Relaxed structures from a DFT study of Zr on In's site at the intrinsic stacking fault on (111) in InP (F-43m)

They can include metastable forms, forms that only their symmetry keeps from distorting, and reference structures, such as a clean host or a free molecule. Many lattices were held, and may come from another functional. Learned potentials proposed many of the starting structures, and made any amorphous part.

A periodic cell with the fault and a point defect at one site (95 In, 96 P and 1 Zr atoms, charge +1), relaxed in r2SCAN:
192
Lattice="12.6145 -7.283 0 0 14.566 0 0 0 27.4822" pbc="T T T"
P 6.308 -3.642 2.566
P 10.512 -3.642 2.564
P 0 0 2.565
P 4.205 0 2.565
P 8.41 -0.001 2.566
P 2.102 3.641 2.565
P 6.308 3.641 2.564
P 10.512 3.641 2.566
P 0 7.283 2.566
P 4.205 7.283 2.566
P 8.409 7.282 2.566
P 2.103 10.924 2.564
In 8.41 -4.856 3.419
In 2.103 -1.215 3.417
In 6.307 -1.214 3.418
In 10.513 -1.214 3.419
In 0 2.428 3.417
In 4.205 2.428 3.417
In 8.409 2.427 3.419
In 2.103 6.068 3.418
In 6.307 6.069 3.419
In 10.513 6.069 3.418
In 0 9.711 3.419
In 4.205 9.711 3.419
P 8.411 -4.857 5.999
P 2.103 -1.215 5.998
P 6.308 -1.215 5.998
P 10.514 -1.214 5.999
P 0 2.427 5.998
P 4.206 2.428 5.998
P 8.409 2.426 5.999
P 2.103 6.069 5.998
P 6.306 6.069 5.999
P 10.512 6.068 5.998
P 0 9.711 5.999
P 4.206 9.712 5.999
In 10.513 -6.071 6.849
In 4.206 -2.427 6.848
In 8.411 -2.428 6.847
In 2.103 1.214 6.843
In 6.307 1.212 6.848
In 10.512 1.214 6.849
In 0.002 4.855 6.848
In 4.203 4.855 6.848
In 8.409 4.854 6.847
In 2.103 8.498 6.847
In 6.308 8.497 6.849
In 0 12.139 6.848
P 10.509 -6.068 9.433
P 8.41 -2.428 9.427
P 12.612 -2.426 9.433
P 2.102 1.214 9.431
P 6.311 1.215 9.433
P 10.512 1.214 9.429
P 4.208 4.857 9.433
P 8.411 4.855 9.427
P 2.103 8.496 9.426
P 6.307 8.496 9.429
P 0 12.135 9.433
P 4.206 12.135 9.433
In 6.311 -3.643 10.286
In 10.509 -3.639 10.285
In 4.211 -0.004 10.268
In 8.413 -0.003 10.286
In 2.103 3.649 10.268
In 6.312 3.644 10.285
In 10.509 3.64 10.286
In 0.001 7.287 10.286
In 4.205 7.287 10.286
In 8.407 7.281 10.286
In 12.609 7.279 10.268
In 2.103 10.92 10.285
P 6.309 -3.641 12.87
P 10.507 -3.638 12.869
P 0.018 0.01 12.888
P 4.187 0.011 12.888
P 8.41 -0.002 12.87
P 2.102 3.621 12.887
P 6.314 3.645 12.869
P 10.511 3.642 12.87
P 0.001 7.284 12.87
P 4.203 7.283 12.87
P 8.409 7.281 12.87
P 2.103 10.918 12.869
In 10.486 -6.053 13.749
In 8.405 -2.425 13.745
In 12.587 -2.412 13.749
Zr 2.102 1.214 13.708
In 6.334 1.23 13.749
In 10.512 1.214 13.742
In 4.233 4.87 13.749
In 8.415 4.858 13.745
In 2.103 8.491 13.745
In 6.307 8.497 13.742
In 0.001 12.106 13.75
In 4.204 12.107 13.749
P 2.102 1.214 16.245
P 10.506 -6.066 16.32
P 8.409 -2.427 16.32
P 12.609 -2.424 16.32
P 6.313 1.216 16.321
P 10.513 1.214 16.317
P 4.21 4.859 16.32
P 8.41 4.855 16.32
P 2.103 8.497 16.32
P 6.307 8.497 16.317
P 0 12.132 16.321
P 4.205 12.133 16.32
In 6.313 -3.645 17.184
In 10.508 -3.639 17.187
In 4.225 -0.011 17.175
In 8.417 -0.002 17.184
In 6.311 3.644 17.187
In 10.507 3.638 17.184
In 2.102 3.666 17.175
In 0 7.29 17.184
In 4.206 7.29 17.184
In 8.404 7.28 17.184
In 12.594 7.272 17.175
In 2.102 10.92 17.188
P 0.006 0.004 19.741
P 4.198 0.004 19.741
P 2.102 3.635 19.741
P 10.509 -3.64 19.754
P 8.409 0.002 19.752
P 12.613 -0.001 19.752
P 6.309 3.643 19.754
P 10.514 3.641 19.752
P 4.206 7.282 19.752
P 8.41 7.285 19.752
P 2.102 10.922 19.754
P 6.305 10.924 19.752
In 8.408 -4.854 20.616
In 12.611 -4.853 20.61
In 6.306 -1.213 20.606
In 10.511 -1.212 20.616
In 4.208 2.43 20.61
In 8.412 2.429 20.616
In 2.102 6.068 20.606
In 6.309 6.07 20.616
In 10.513 6.07 20.607
In 0 9.709 20.616
In 4.205 9.709 20.616
In 2.102 13.349 20.61
P 8.408 -4.855 23.186
P 2.102 -1.213 23.18
P 6.304 -1.212 23.178
P 10.511 -1.213 23.186
P 0 2.427 23.18
P 4.204 2.427 23.18
P 8.41 2.429 23.186
P 2.102 6.065 23.178
P 6.308 6.069 23.186
P 10.515 6.071 23.178
P 0 9.71 23.185
P 4.205 9.71 23.185
In 10.512 -6.068 24.042
In 4.204 -2.428 24.041
In 8.407 -2.426 24.041
In 2.103 1.214 24.041
In 6.307 1.214 24.041
In 10.512 1.214 24.045
In -0.001 4.855 24.041
In 4.205 4.855 24.041
In 8.413 4.857 24.041
In 2.103 8.494 24.041
In 6.307 8.496 24.045
In 0 12.138 24.042
P 10.512 -6.069 26.615
P 4.205 -2.428 26.615
P 8.408 -2.427 26.614
P 2.102 1.214 26.614
P 6.307 1.214 26.615
P 10.512 1.214 26.618
P 0 4.855 26.615
P 4.204 4.855 26.615
P 8.411 4.856 26.615
P 2.102 8.495 26.614
P 6.307 8.496 26.618
P 0 12.138 26.615
In 6.307 -3.641 27.472
In 10.511 -3.641 27.47
In 0 0 27.471
In 4.205 0 27.47
In 8.409 0 27.472
In 2.102 3.641 27.47
In 6.308 3.642 27.47
In 10.512 3.642 27.472
In 0 7.283 27.472
In 4.205 7.282 27.472
In 8.41 7.283 27.472
In 2.103 10.923 27.469

A periodic cell with the fault and a point defect at one site (95 In, 96 P and 1 Zr atoms, charge +1), relaxed in r2SCAN:
192
Lattice="12.6145 -7.283 0 0 14.566 0 0 0 27.4822" pbc="T T T"
P 6.311 -3.644 2.566
P 10.512 -3.64 2.564
P 0 0 2.564
P 4.206 -0.001 2.564
P 8.41 0 2.561
P 2.102 3.642 2.564
P 6.304 3.639 2.566
P 10.511 3.641 2.565
P 0 7.287 2.566
P 4.205 7.283 2.561
P 8.409 7.282 2.565
P 2.104 10.924 2.564
In 8.414 -4.858 3.416
In 2.103 -1.215 3.41
In 6.31 -1.215 3.413
In 10.512 -1.212 3.413
In 0 2.428 3.41
In 4.201 2.425 3.416
In 8.408 2.426 3.413
In 2.103 6.071 3.413
In 6.305 6.068 3.413
In 10.511 6.068 3.41
In 0 9.715 3.416
In 4.207 9.709 3.413
P 8.41 -4.856 6.002
P 2.108 -1.218 5.996
P 6.311 -1.217 5.993
P 10.512 -1.21 5.993
P 0 2.434 5.996
P 4.204 2.426 6.002
P 8.405 2.425 5.993
P 2.102 6.073 5.993
P 6.303 6.066 5.993
P 10.506 6.065 5.996
P 0 9.711 6.002
P 4.209 9.708 5.993
In 10.515 -6.071 6.828
In 4.214 -2.433 6.845
In 8.415 -2.425 6.848
In 2.099 1.212 6.827
In 6.307 1.207 6.848
In 10.507 1.217 6.848
In 8.4 4.85 6.845
In 0 4.865 6.845
In 4.199 4.858 6.848
In 2.107 8.5 6.848
In 6.307 8.49 6.848
In 0 12.141 6.828
P 10.542 -6.087 9.445
P 4.21 -2.431 9.423
P 8.411 -2.43 9.426
P 2.071 1.196 9.445
P 6.304 1.213 9.426
P 10.513 1.216 9.426
P 0 4.862 9.423
P 4.203 4.853 9.427
P 8.403 4.851 9.423
P 2.102 8.499 9.426
P 6.309 8.496 9.426
P -0.001 12.174 9.445
In 6.312 -3.645 10.3
In 10.515 -3.615 10.305
Zr -0.001 0 10.307
In 4.225 -0.016 10.306
In 8.409 0 10.3
In 6.301 3.638 10.301
In 10.487 3.631 10.306
In 2.099 3.667 10.306
In 0 7.289 10.3
In 4.205 7.282 10.3
In 8.388 7.266 10.306
In 2.126 10.914 10.305
P 0 0 12.835
P 6.307 -3.642 12.876
P 10.512 -3.637 12.877
P 4.209 -0.002 12.878
P 8.41 0 12.875
P 2.103 3.646 12.878
P 6.307 3.641 12.876
P 10.508 3.639 12.878
P 0 7.283 12.876
P 4.205 7.283 12.875
P 8.405 7.28 12.878
P 2.106 10.922 12.877
In 10.486 -6.055 13.748
In 4.208 -2.43 13.748
In 8.404 -2.425 13.746
In 2.128 1.229 13.748
In 6.313 1.217 13.746
In 10.512 1.207 13.746
In 0 4.86 13.748
In 4.211 4.858 13.746
In 8.405 4.853 13.749
In 2.102 8.49 13.745
In 6.302 8.5 13.746
In 0 12.108 13.748
P 10.515 -6.07 16.318
P 4.207 -2.428 16.321
P 8.41 -2.427 16.32
P 2.101 1.213 16.318
P 6.308 1.214 16.32
P 10.513 1.214 16.32
P 0.001 4.857 16.321
P 4.205 4.856 16.32
P 8.409 4.855 16.321
P 2.103 8.497 16.32
P 6.308 8.497 16.32
P 0.001 12.141 16.318
In 6.31 -3.642 17.182
In 10.513 -3.638 17.179
In 0.001 0 17.183
In 4.208 -0.002 17.179
In 8.41 0 17.181
In 2.103 3.645 17.179
In 6.306 3.641 17.182
In 10.51 3.64 17.179
In 0.001 7.286 17.182
In 4.205 7.283 17.181
In 8.408 7.281 17.179
In 2.106 10.924 17.179
P 10.513 -3.643 19.749
P 4.205 0.001 19.749
P 2.103 3.64 19.749
P 10.514 3.642 19.749
P 8.412 7.284 19.749
P 2.102 10.925 19.749
P 6.308 -3.641 19.752
P 0.001 0 19.751
P 8.411 0 19.751
P 6.309 3.642 19.752
P 0.001 7.283 19.752
P 4.206 7.283 19.751
In 8.41 -4.855 20.61
In 2.104 -1.214 20.61
In 6.308 -1.213 20.609
In 10.513 -1.214 20.609
In 0.001 2.429 20.61
In 4.206 2.428 20.61
In 8.411 2.428 20.609
In 2.104 6.069 20.609
In 6.309 6.07 20.609
In 10.512 6.069 20.61
In 0.001 9.71 20.61
In 4.205 9.711 20.609
P 8.411 -4.855 23.183
P 2.103 -1.214 23.183
P 6.308 -1.214 23.182
P 10.513 -1.214 23.182
P 0.001 2.428 23.183
P 4.206 2.428 23.183
P 8.411 2.428 23.182
P 2.103 6.069 23.182
P 6.309 6.069 23.182
P 10.513 6.069 23.183
P 0.001 9.711 23.183
P 4.206 9.711 23.182
In 10.513 -6.069 24.039
In 4.206 -2.428 24.04
In 8.411 -2.427 24.037
In 2.104 1.214 24.039
In 6.308 1.214 24.038
In 10.513 1.214 24.038
In 0.001 4.855 24.04
In 4.206 4.856 24.038
In 8.411 4.855 24.04
In 2.104 8.497 24.038
In 6.308 8.497 24.038
In 0.001 12.138 24.039
P 10.513 -6.069 26.615
P 4.207 -2.428 26.616
P 8.411 -2.428 26.614
P 2.103 1.214 26.615
P 6.308 1.213 26.614
P 10.513 1.214 26.614
P 0.001 4.856 26.616
P 4.205 4.855 26.614
P 8.409 4.855 26.616
P 2.103 8.497 26.614
P 6.308 8.496 26.614
P 0.001 12.138 26.615
In 6.31 -3.643 27.468
In 10.513 -3.641 27.467
In 0.001 0 27.466
In 4.206 0 27.467
In 8.41 0 27.465
In 2.103 3.642 27.467
In 6.306 3.64 27.468
In 10.513 3.641 27.467
In 0.001 7.285 27.468
In 4.206 7.283 27.465
In 8.41 7.283 27.467
In 2.103 10.924 27.467

A periodic cell with the fault and a point defect at one site (95 In, 96 P and 1 Zr atoms, charge +1), relaxed in r2SCAN:
192
Lattice="12.6145 -7.283 0 0 14.566 0 0 0 27.4822" pbc="T T T"
P 6.306 -3.641 2.566
P 10.512 -3.642 2.566
P 0 0 2.566
P 4.205 0 2.566
P 8.41 0 2.57
P 2.102 3.641 2.566
P 6.309 3.642 2.566
P 10.513 3.642 2.566
P 0 7.281 2.566
P 4.205 7.283 2.57
P 8.41 7.283 2.566
P 2.102 10.925 2.566
In 8.409 -4.855 3.421
In 2.103 -1.214 3.423
In 6.307 -1.214 3.423
In 10.513 -1.214 3.423
In 0 2.428 3.422
In 4.206 2.428 3.421
In 8.41 2.429 3.423
In 2.102 6.069 3.423
In 6.308 6.069 3.423
In 10.513 6.069 3.422
In 0 9.71 3.421
In 4.205 9.712 3.423
P 8.41 -4.855 5.998
P 2.102 -1.214 6
P 6.307 -1.214 6
P 10.513 -1.214 6
P 0 2.427 5.999
P 4.205 2.428 5.998
P 8.409 2.428 6
P 2.102 6.069 6
P 6.308 6.069 6
P 10.512 6.069 5.999
P 0 9.71 5.998
P 4.205 9.711 6
In 10.512 -6.069 6.851
In 4.205 -2.427 6.853
In 8.411 -2.428 6.852
In 2.103 1.214 6.851
In 6.307 1.213 6.852
In 10.512 1.215 6.852
In 0 4.855 6.853
In 4.205 4.855 6.852
In 8.411 4.856 6.853
In 2.103 8.498 6.852
In 6.308 8.496 6.852
In 0 12.138 6.851
P 10.512 -6.069 9.431
P 4.205 -2.428 9.433
P 8.411 -2.428 9.431
P 2.103 1.214 9.431
P 6.307 1.212 9.431
P 10.512 1.214 9.431
P 0 4.855 9.433
P 4.204 4.855 9.431
P 8.41 4.855 9.433
P 2.103 8.497 9.431
P 6.308 8.495 9.431
P 0 12.138 9.431
In 6.309 -3.642 10.284
In 10.512 -3.642 10.286
In 0 0 10.281
In 4.204 0 10.286
In 8.41 0 10.286
In 2.102 3.641 10.286
In 6.306 3.641 10.284
In 10.513 3.642 10.286
In 0 7.284 10.284
In 4.205 7.283 10.286
In 8.41 7.283 10.286
In 2.102 10.925 10.286
P 6.308 -3.642 12.87
P 10.512 -3.638 12.877
P 0 -0.001 12.876
P 4.208 -0.003 12.877
P 8.41 0 12.872
P 2.103 3.645 12.877
P 6.307 3.641 12.87
P 10.509 3.639 12.877
P 0 7.283 12.87
P 4.205 7.282 12.872
P 8.407 7.281 12.877
P 2.106 10.922 12.877
In 10.505 -6.066 13.708
In 4.209 -2.431 13.728
In 8.406 -2.427 13.728
In 2.109 1.217 13.708
In 6.31 1.216 13.728
In 10.513 1.209 13.728
In 0 4.859 13.728
In 4.209 4.856 13.728
In 8.406 4.853 13.728
In 2.102 8.492 13.728
In 6.304 8.499 13.728
In 0 12.13 13.708
P 10.528 -6.079 16.327
P 4.209 -2.431 16.311
P 8.408 -2.429 16.312
P 2.087 1.204 16.328
P 6.308 1.216 16.311
P 10.514 1.212 16.312
P 0 4.86 16.311
P 4.207 4.854 16.311
P 8.405 4.852 16.311
P 2.101 8.494 16.311
P 6.307 8.499 16.312
P 0 12.155 16.327
Zr 0 -0.001 17.131
In 6.312 -3.644 17.182
In 10.512 -3.611 17.187
In 4.233 -0.016 17.187
In 8.41 0 17.179
In 6.304 3.639 17.183
In 10.485 3.625 17.187
In 2.103 3.672 17.187
In 0 7.287 17.183
In 4.205 7.282 17.179
In 8.383 7.267 17.187
In 2.13 10.907 17.187
P 0.001 -0.001 19.675
P 8.41 0 19.749
P 4.206 7.283 19.749
P 6.304 -3.64 19.752
P 10.506 -3.642 19.753
P 4.209 0.006 19.753
P 2.11 3.641 19.753
P 6.311 3.643 19.752
P 10.516 3.635 19.753
P 0.001 7.278 19.752
P 8.407 7.289 19.753
P 2.1 10.918 19.753
In 8.402 -4.851 20.62
In 2.121 -1.224 20.607
In 6.312 -1.215 20.617
In 10.511 -1.21 20.617
In 0.001 2.448 20.607
In 4.214 2.432 20.62
In 8.408 2.424 20.617
In 2.105 6.073 20.618
In 6.304 6.068 20.617
In 10.495 6.059 20.607
In 0.001 9.701 20.62
In 4.208 9.707 20.617
P 8.407 -4.854 23.187
P 2.096 -1.21 23.173
P 6.307 -1.212 23.186
P 10.511 -1.216 23.185
P 0.001 2.419 23.173
P 4.209 2.43 23.188
P 8.413 2.427 23.186
P 2.105 6.067 23.186
P 6.309 6.071 23.186
P 10.52 6.073 23.173
P 0.001 9.707 23.187
P 4.203 9.711 23.186
In 10.509 -6.067 24.043
In 4.203 -2.426 24.039
In 8.409 -2.426 24.049
In 2.107 1.216 24.043
In 6.31 1.215 24.049
In 10.512 1.212 24.049
In 0.001 4.853 24.039
In 4.208 4.857 24.049
In 8.413 4.857 24.039
In 2.104 8.495 24.049
In 6.306 8.498 24.049
In 0.001 12.134 24.043
P 10.513 -6.07 26.614
P 4.201 -2.425 26.611
P 8.409 -2.427 26.619
P 2.102 1.213 26.614
P 6.309 1.215 26.619
P 10.513 1.213 26.619
P 0 4.851 26.611
P 4.206 4.856 26.619
P 8.414 4.858 26.611
P 2.103 8.496 26.619
P 6.307 8.498 26.619
P 0 12.139 26.614
In 6.305 -3.639 27.474
In 10.512 -3.642 27.474
In 0.001 0 27.475
In 4.205 0.001 27.474
In 8.41 0 27.479
In 2.104 3.641 27.474
In 6.311 3.644 27.474
In 10.513 3.641 27.474
In 0.001 7.279 27.474
In 4.206 7.283 27.479
In 8.41 7.284 27.474
In 2.102 10.924 27.474

A periodic cell with the fault and a point defect at one site (95 In, 96 P and 1 Zr atoms, charge +1), relaxed in r2SCAN:
192
Lattice="12.6145 -7.283 0 0 14.566 0 0 0 27.4822" pbc="T T T"
In 6.311 -3.644 0.001
In 10.505 -3.636 0.004
In 4.228 -0.013 0.001
In 8.415 0 0.001
In 6.316 3.647 0.004
In 10.51 3.639 0.001
In 2.103 3.669 0.001
In -0.001 7.288 0.001
In 4.207 7.288 0.001
In 8.406 7.283 0.001
In 12.592 7.27 0.002
In 2.103 10.916 0.004
P 6.306 -3.641 2.569
P 10.51 -3.639 2.571
P 0.006 0.004 2.566
P 4.201 0.004 2.565
P 8.41 0.003 2.569
P 2.103 3.637 2.565
P 6.311 3.644 2.572
P 10.515 3.642 2.569
P 0 7.282 2.569
P 4.207 7.282 2.569
P 8.412 7.286 2.569
P 2.103 10.922 2.571
In 8.409 -4.853 3.433
In 12.611 -4.851 3.43
In 6.309 -1.213 3.427
In 10.511 -1.211 3.433
In 4.21 2.431 3.43
In 8.413 2.43 3.433
In 2.103 6.071 3.427
In 6.31 6.072 3.433
In 10.513 6.07 3.427
In 0.001 9.709 3.433
In 4.206 9.709 3.433
In 2.104 13.348 3.43
P 8.41 -4.854 6.003
P 2.104 -1.213 6
P 6.306 -1.211 5.998
P 10.512 -1.213 6.003
P 0.001 2.428 6
P 4.205 2.428 6
P 8.412 2.429 6.003
P 2.104 6.067 5.998
P 6.309 6.071 6.003
P 10.516 6.072 5.998
P 0.001 9.71 6.003
P 4.206 9.71 6.003
In 10.513 -6.067 6.86
In 4.206 -2.428 6.86
In 8.408 -2.426 6.859
In 2.103 1.215 6.86
In 6.309 1.216 6.86
In 10.513 1.214 6.863
In 0 4.857 6.86
In 4.207 4.856 6.86
In 8.413 4.857 6.859
In 2.103 8.495 6.859
In 6.308 8.498 6.863
In 0.002 12.139 6.86
P 10.513 -6.069 9.433
P 4.205 -2.427 9.433
P 8.41 -2.427 9.432
P 2.103 1.214 9.432
P 6.308 1.214 9.432
P 10.513 1.214 9.435
P 0.001 4.855 9.433
P 4.206 4.855 9.433
P 8.412 4.856 9.432
P 2.103 8.496 9.432
P 6.308 8.497 9.435
P 0.001 12.139 9.433
In 6.308 -3.641 10.294
In 10.512 -3.641 10.291
In 0.001 0 10.293
In 4.206 0 10.293
In 8.41 0 10.293
In 2.103 3.642 10.293
In 6.309 3.642 10.292
In 10.513 3.642 10.293
In 0.001 7.283 10.294
In 4.205 7.283 10.293
In 8.411 7.283 10.293
In 2.103 10.924 10.291
P 6.308 -3.642 12.875
P 10.513 -3.642 12.873
P 0 -0.001 12.875
P 4.205 -0.001 12.875
P 8.41 -0.001 12.875
P 2.103 3.641 12.874
P 6.307 3.641 12.874
P 10.512 3.641 12.875
P 0.001 7.282 12.875
P 4.204 7.282 12.875
P 8.41 7.281 12.875
P 2.103 10.924 12.873
In 10.512 -6.07 13.729
In 4.205 -2.429 13.729
In 8.411 -2.429 13.731
In 2.103 1.213 13.729
In 6.307 1.213 13.729
In 10.512 1.213 13.728
In 0 4.854 13.729
In 4.205 4.854 13.729
In 8.408 4.854 13.732
In 2.103 8.497 13.731
In 6.307 8.496 13.728
In 0 12.137 13.729
P 4.206 -2.429 16.315
P 8.413 -2.43 16.316
P 2.102 1.213 16.315
P 6.309 1.212 16.315
P 10.512 1.213 16.312
P 0 4.856 16.315
P 4.205 4.856 16.315
P 8.406 4.852 16.317
P 12.613 4.854 16.315
P 2.103 8.499 16.316
P 6.307 8.496 16.312
P 10.511 8.495 16.315
In 6.31 -3.644 17.162
In 10.516 -3.645 17.164
In 4.206 -0.002 17.158
In 8.412 -0.002 17.162
In 2.103 3.642 17.158
In 6.304 3.638 17.165
In 10.51 3.639 17.162
In 0 7.285 17.162
In 4.205 7.285 17.162
In 8.407 7.281 17.162
In 2.103 10.927 17.164
In -0.001 14.564 17.158
P 6.311 -3.645 19.742
P 10.512 -3.643 19.75
P 4.211 -0.005 19.743
P 8.413 -0.004 19.742
P 2.102 3.648 19.743
P 10.507 3.638 19.742
P 0 7.287 19.742
P 4.204 7.287 19.742
P 8.405 7.279 19.742
P 12.608 7.278 19.743
P 2.102 10.924 19.75
P 6.306 3.64 19.751
In 2.103 -1.211 20.573
In 6.316 -1.22 20.594
In 10.517 -1.212 20.597
In 0.003 2.425 20.573
In 4.201 2.425 20.573
In 8.409 2.421 20.598
In 12.609 2.43 20.597
In 2.102 6.079 20.593
In 6.302 6.071 20.597
In 10.503 6.063 20.594
In 4.21 9.713 20.597
In 8.41 9.704 20.597
P 8.412 -4.855 23.176
P 2.102 -1.182 23.192
P 6.312 -1.217 23.173
P 10.513 -1.215 23.176
P 0.028 2.411 23.192
P 4.176 2.41 23.192
P 8.406 2.428 23.176
P 2.102 6.075 23.173
P 6.306 6.066 23.176
P 10.507 6.066 23.173
P 0.001 9.712 23.176
P 4.204 9.712 23.176
In 8.415 -2.43 24.047
Zr 2.102 1.213 24.038
In 10.511 1.214 24.045
In 8.405 4.852 24.047
In 2.103 8.502 24.047
In 6.307 8.496 24.045
In 4.23 -2.439 24.052
In 6.328 1.197 24.052
In 12.59 4.844 24.052
In 0.003 4.882 24.051
In 4.201 4.881 24.052
In 10.49 8.481 24.052
P 10.509 -6.063 26.619
P 8.407 -2.425 26.617
P 12.609 -2.427 26.618
P 2.103 1.214 26.576
P 6.311 1.22 26.619
P 10.512 1.215 26.616
P 4.212 4.856 26.619
P 8.413 4.858 26.617
P 2.103 8.494 26.617
P 6.308 8.497 26.616
P 0.004 12.134 26.619
P 4.203 12.133 26.619

A periodic cell with the fault and a point defect at one site (95 In, 96 P and 1 Zr atoms, charge +1), relaxed in r2SCAN:
192
Lattice="12.6145 -7.283 0 0 14.566 0 0 0 27.4822" pbc="T T T"
In 6.313 -3.644 -0.001
In 10.516 -3.614 0.003
In 4.226 -0.016 0.003
In 6.301 3.639 -0.001
In 10.486 3.632 0.003
In 2.098 3.67 0.003
In 0 7.29 -0.001
In 8.388 7.267 0.003
In 2.128 10.915 0.003
P 0 0.001 2.527
P 6.305 -3.639 2.569
P 10.506 -3.64 2.57
P 4.209 0.006 2.57
P 8.41 0.001 2.567
P 2.109 3.642 2.57
P 6.311 3.644 2.568
P 10.515 3.637 2.57
P 0 7.28 2.568
P 4.205 7.284 2.567
P 8.407 7.289 2.57
P 2.1 10.92 2.57
In 8.402 -4.85 3.437
In 2.126 -1.226 3.435
In 6.312 -1.214 3.435
In 10.511 -1.209 3.434
In 4.213 2.433 3.438
In 8.407 2.425 3.435
In 0 2.455 3.435
In 2.104 6.074 3.435
In 6.303 6.069 3.435
In 10.489 6.056 3.435
In 0 9.702 3.438
In 4.208 9.708 3.435
P 8.407 -4.853 6.005
P 2.098 -1.211 5.999
P 6.307 -1.211 6.003
P 10.511 -1.215 6.003
P 0.001 2.423 5.999
P 4.208 2.43 6.005
P 8.412 2.428 6.003
P 2.104 6.068 6.003
P 6.308 6.072 6.003
P 10.517 6.072 5.999
P 0.001 9.708 6.005
P 4.203 9.711 6.003
In 10.508 -6.066 6.863
In 4.206 -2.428 6.861
In 8.408 -2.426 6.867
In 2.108 1.217 6.863
In 6.31 1.215 6.867
In 10.513 1.212 6.867
In 0.001 4.857 6.861
In 4.207 4.857 6.867
In 8.409 4.855 6.861
In 2.103 8.495 6.867
In 6.306 8.498 6.867
In 0.001 12.134 6.864
P 10.513 -6.069 9.433
P 4.202 -2.426 9.431
P 8.409 -2.427 9.436
P 2.102 1.214 9.433
P 6.308 1.215 9.436
P 10.513 1.213 9.436
P 0 4.853 9.431
P 4.206 4.856 9.436
P 8.413 4.857 9.431
P 2.103 8.496 9.436
P 6.307 8.498 9.436
P 0 12.139 9.433
In 6.305 -3.64 10.297
In 10.512 -3.641 10.297
In 0.001 0.001 10.297
In 4.205 0.001 10.297
In 8.41 0 10.299
In 2.103 3.642 10.297
In 6.31 3.643 10.297
In 10.513 3.642 10.297
In 0 7.281 10.297
In 4.205 7.283 10.299
In 8.41 7.284 10.297
In 2.102 10.925 10.297
P 6.306 -3.641 12.875
P 10.512 -3.641 12.876
P 0 0 12.876
P 4.204 0 12.876
P 8.409 0 12.877
P 2.102 3.642 12.876
P 6.308 3.642 12.875
P 10.512 3.642 12.876
P 0 7.282 12.875
P 4.205 7.283 12.877
P 8.41 7.283 12.876
P 2.102 10.925 12.876
In 10.512 -6.069 13.734
In 4.204 -2.427 13.736
In 8.409 -2.428 13.734
In 2.102 1.214 13.734
In 6.306 1.215 13.734
In 10.512 1.214 13.734
In 0 4.856 13.736
In 4.205 4.855 13.734
In 8.409 4.856 13.736
In 2.101 8.497 13.734
In 6.307 8.498 13.734
In 0 12.139 13.734
P 10.512 -6.069 16.316
P 4.206 -2.428 16.318
P 8.41 -2.428 16.316
P 2.102 1.214 16.316
P 6.306 1.214 16.316
P 10.512 1.215 16.316
P 0 4.857 16.318
P 4.204 4.855 16.315
P 8.408 4.855 16.318
P 2.102 8.498 16.316
P 6.307 8.497 16.316
P 0 12.139 16.316
In 6.309 -3.642 17.169
In 10.512 -3.641 17.167
In 0 0 17.166
In 4.205 0 17.167
In 8.409 0.001 17.164
In 2.102 3.642 17.166
In 6.305 3.641 17.169
In 10.512 3.642 17.167
In 0 7.285 17.169
In 4.205 7.284 17.165
In 8.409 7.283 17.167
In 2.102 10.925 17.167
P 6.31 -3.643 19.748
P 10.512 -3.639 19.746
P -0.001 0 19.746
P 4.206 0 19.746
P 8.409 0.001 19.743
P 2.102 3.644 19.746
P 6.303 3.64 19.749
P 10.51 3.641 19.746
P 0 7.287 19.748
P 4.204 7.284 19.743
P 8.408 7.283 19.746
P 2.103 10.924 19.746
In 8.413 -4.857 20.598
In 2.103 -1.214 20.591
In 6.309 -1.214 20.596
In 10.511 -1.21 20.596
In 0 2.43 20.591
In 4.201 2.426 20.598
In 8.407 2.427 20.596
In 2.102 6.072 20.595
In 6.304 6.069 20.596
In 10.51 6.069 20.591
In 0 9.716 20.598
In 4.207 9.71 20.596
P 8.41 -4.855 23.184
P 2.108 -1.217 23.177
P 6.311 -1.216 23.176
P 10.512 -1.208 23.176
P -0.001 2.436 23.177
P 4.203 2.428 23.184
P 8.405 2.426 23.176
P 2.102 6.075 23.176
P 6.303 6.067 23.176
P 10.505 6.066 23.177
P 0 9.712 23.184
P 4.209 9.709 23.176
In 10.515 -6.07 24.007
In 4.214 -2.432 24.028
In 8.415 -2.424 24.032
In 2.099 1.213 24.007
In 6.306 1.208 24.031
In 10.507 1.218 24.032
In 0 4.867 24.027
In 4.199 4.859 24.032
In 8.4 4.851 24.027
In 2.107 8.501 24.031
In 6.308 8.491 24.032
In 0 12.143 24.007
P 10.54 -6.085 26.626
P 4.211 -2.43 26.607
P 8.411 -2.429 26.61
P 2.074 1.198 26.626
P 6.304 1.214 26.61
P 10.513 1.217 26.61
P 0 4.863 26.606
P 4.203 4.854 26.61
P 8.403 4.853 26.607
P 2.101 8.5 26.61
P 6.31 8.497 26.61
P 0 12.172 26.626
Zr 0 0.001 27.471
In 8.409 0.001 27.479
In 4.205 7.284 27.479
